Relaxed structures: Fd-3m Ca2Ta2O7(100) on P42/nmc ZrO2(001)

1 cell of Ca2Ta2O7(100) on 4 of ZrO2(001), with [01-1] along [100]; the film is strained by −2.3% and −2.3% in the plane and +1.7% along its normal. The learned potential PET-MAD placed the film on the substrate, for up to three pairs of terminations. DFT then relaxed up to 6 Å on each side of the interface, with the rest of the substrate held and the rest of the film rigid, and the same atoms of each slab alone.

The strained slab of Fd-3m Ca2Ta2O7(100) alone (14 Ca, 49 O and 14 Ta atoms), relaxed in r2SCAN+rVV10:
77
Lattice="7.1917 0 0 0 7.1917 0 0 0 34.56" pbc="T T F"
O 1.181 0.096 6.898
Ca 3.248 7.158 8.209
Ta 0.024 0.164 8.285
O 6.715 1.809 8.78
O 5.759 6.173 8.876
O 3.58 1.531 9.49
O 1.127 4.062 9.483
O 1.309 7.026 9.59
O 3.483 5.513 9.957
Ca 1.714 2.014 10.609
Ta 1.632 5.318 10.631
Ca 5.307 2.075 10.677
Ta 5.24 5.692 10.718
O 7.035 5.569 11.443
O 4.877 4.165 11.831
O 4.941 7.093 11.866
O 7.12 1.975 12.003
O 2.096 4.113 12.065
O 2.122 6.886 12.087
O 3.569 1.988 12.598
Ta 3.455 0.183 13.288
Ca 7.153 0.168 13.295
Ca 7.168 3.749 13.341
Ta 3.554 3.774 13.335
O 3.558 5.57 14.056
O 2.161 0.58 14.631
O 4.954 0.572 14.638
O 2.165 3.375 14.637
O 4.963 3.367 14.63
O 7.155 5.57 14.635
O 7.155 1.97 15.214
Ta 1.762 1.974 15.956
Ta 5.356 1.972 15.957
Ca 1.761 5.572 15.958
Ca 5.359 5.567 15.96
O 3.56 1.972 16.702
O 1.358 0.576 17.279
O 5.757 0.578 17.284
O 1.366 3.37 17.285
O 5.76 3.374 17.279
O 3.56 5.571 17.283
O 7.157 5.57 17.865
Ca 3.56 0.177 18.606
Ta 7.157 0.177 18.607
Ca 3.561 3.773 18.606
Ta 7.157 3.77 18.604
O 7.154 1.974 19.351
O 3.559 1.974 19.931
O 1.358 4.168 19.933
O 5.757 4.175 19.927
O 1.367 6.963 19.925
O 5.76 6.971 19.933
O 3.56 5.566 20.51
Ca 1.74 1.975 21.23
Ta 1.765 5.559 21.228
Ca 5.353 1.968 21.272
Ta 5.369 5.464 21.276
O 7.17 5.583 21.964
O 2.095 4.107 22.503
O 4.874 4.132 22.473
O 7.159 1.937 22.563
O 2.152 6.894 22.734
O 5.09 6.949 22.696
O 3.565 1.851 23.124
Ta 3.687 0.053 23.842
Ca 0.068 0.128 23.896
Ta 3.31 3.643 23.928
Ca 0.011 3.721 23.959
O 3.488 5.49 24.607
O 5.022 3.323 24.962
O 2.061 3.112 25.072
O 6.727 5.584 25.077
O 4.149 0.556 25.697
O 6.976 1.51 25.816
Ta 5.323 2.032 26.266
Ca 5.143 5.27 26.346
O 5.254 3.196 27.649
